Relaxed crystal structures

Fe3GaN (Pm-3m), relaxed in PBE:
{"group": "Pm-3m", "cell": {"a": 3.788}, "sites": [["Ga", "1a", 0, 0, 0], ["N", "1b", 0.5, 0.5, 0.5], ["Fe", "3c", 0, 0.5, 0.5]]}

FeGaN2 (I-42d), relaxed in r2SCAN:
{"group": "I-42d", "cell": {"a": 4.507, "c": 8.915}, "sites": [["Fe", "4a", 0, 0, 0], ["Ga", "4b", 0, 0, 0.5], ["N", "8d", 0.2496, 0.25, 0.125]]}

MgFe2Ga2N5 (C2), relaxed in r2SCAN:
{"group": "I2", "cell": {"a": 6.872, "b": 4.617, "c": 7.211, "beta": 92.47}, "sites": [["Mg", "2a", 0, 0, 0], ["Fe", "4c", 0.1959, -0.0081, 0.3992], ["Ga", "4c", 0.4021, -0.0015, 0.7997], ["N", "2b", 0, 0.2423, 0.5], ["N", "4c", 0.2134, 0.2616, 0.8966], ["N", "4c", 0.3824, 0.2296, 0.2895]]}

Mn2Fe2GaN5 (C2), relaxed in r2SCAN:
{"group": "I2", "cell": {"a": 7.04, "b": 4.46, "c": 7.021, "beta": 90.7}, "sites": [["Ga", "2a", 0, 0, 0], ["Fe", "4c", 0.1937, -0.0072, 0.4043], ["Mn", "4c", 0.4026, 0.0131, 0.8056], ["N", "2b", 0, 0.2601, 0.5], ["N", "4c", 0.1949, 0.2544, 0.8912], ["N", "4c", 0.3959, 0.2479, 0.3014]]}

Fe4GaN5 (I-4), relaxed in r2SCAN:
{"group": "I-4", "cell": {"a": 7.061, "c": 4.475}, "sites": [["Ga", "2a", 0, 0, 0], ["Fe", "8g", 0.1983, 0.4002, 0.0002], ["N", "2c", 0, 0.5, 0.25], ["N", "8g", 0.1994, 0.8966, 0.2502]]}

FeGaSb2 (I-42d), relaxed in r2SCAN:
{"group": "I-42d", "cell": {"a": 6.133, "c": 11.914}, "sites": [["Fe", "4a", 0, 0, 0], ["Ga", "4b", 0, 0, 0.5], ["Sb", "8d", 0.2413, 0.25, 0.125]]}

Fe2Ga2GeN5 (C2), relaxed in r2SCAN:
{"group": "I2", "cell": {"a": 7.217, "b": 4.49, "c": 7.018, "beta": 87.87}, "sites": [["Ge", "2a", 0, 0, 0], ["Fe", "4c", 0.1992, 0.0086, 0.394], ["Ga", "4c", 0.3983, -0.0027, 0.8006], ["N", "2b", 0, 0.2586, 0.5], ["N", "4c", 0.1925, 0.24, 0.902], ["N", "4c", 0.4105, 0.2599, 0.3066]]}

Fe2Ga2SiN5 (C2), relaxed in r2SCAN:
{"group": "I2", "cell": {"a": 7.128, "b": 4.433, "c": 6.908, "beta": 87.37}, "sites": [["Si", "2a", 0, 0, 0], ["Fe", "4c", 0.2015, 0.0062, 0.3905], ["Ga", "4c", 0.397, -0.0039, 0.7977], ["N", "2b", 0, 0.2574, 0.5], ["N", "4c", 0.1844, 0.227, 0.9072], ["N", "4c", 0.4165, 0.2718, 0.316]]}

Fe2GaGeN4 (I-4), relaxed in r2SCAN:
{"group": "I-4", "cell": {"a": 4.561, "c": 8.708}, "sites": [["Fe", "2a", 0, 0, 0], ["Ge", "2b", 0, 0, 0.5], ["Fe", "2c", 0, 0.5, 0.25], ["Ga", "2d", 0, 0.5, 0.75], ["N", "8g", 0.2653, 0.261, 0.1228]]}

Fe2Ga2TiN5 (P1), relaxed in r2SCAN:
{"group": "P1", "cell": {"a": 4.498, "b": 5.517, "c": 5.56, "alpha": 81.35, "beta": 66.23, "gamma": 66.24}, "sites": [["Fe", "1a", 0, 0, 0], ["Fe", "1a", 0.1916, 0.3783, 0.1729], ["Ga", "1a", 0.3833, 0.7945, 0.376], ["Ga", "1a", 0.7898, 0.6022, 0.7764], ["Ti", "1a", 0.6056, 0.197, 0.5661], ["N", "1a", 0.1582, 0.3025, 0.8484], ["N", "1a", 0.3473, 0.687, 0.0758], ["N", "1a", 0.5378, 0.0911, 0.28], ["N", "1a", 0.7369, 0.5026, 0.4774], ["N", "1a", 0.9368, 0.9021, 0.675]]}

Fe2Ga2GeN5 (P1), relaxed in r2SCAN:
{"group": "P1", "cell": {"a": 4.473, "b": 5.404, "c": 5.609, "alpha": 82.07, "beta": 66.92, "gamma": 65.99}, "sites": [["Fe", "1a", 0, 0, 0], ["Fe", "1a", 0.1937, 0.3841, 0.174], ["Ga", "1a", 0.3817, 0.7997, 0.3794], ["Ga", "1a", 0.7914, 0.603, 0.7749], ["Ge", "1a", 0.593, 0.2018, 0.5741], ["N", "1a", 0.1657, 0.3034, 0.8492], ["N", "1a", 0.3559, 0.6909, 0.0755], ["N", "1a", 0.5425, 0.0975, 0.292], ["N", "1a", 0.7307, 0.4958, 0.4815], ["N", "1a", 0.928, 0.913, 0.6699]]}
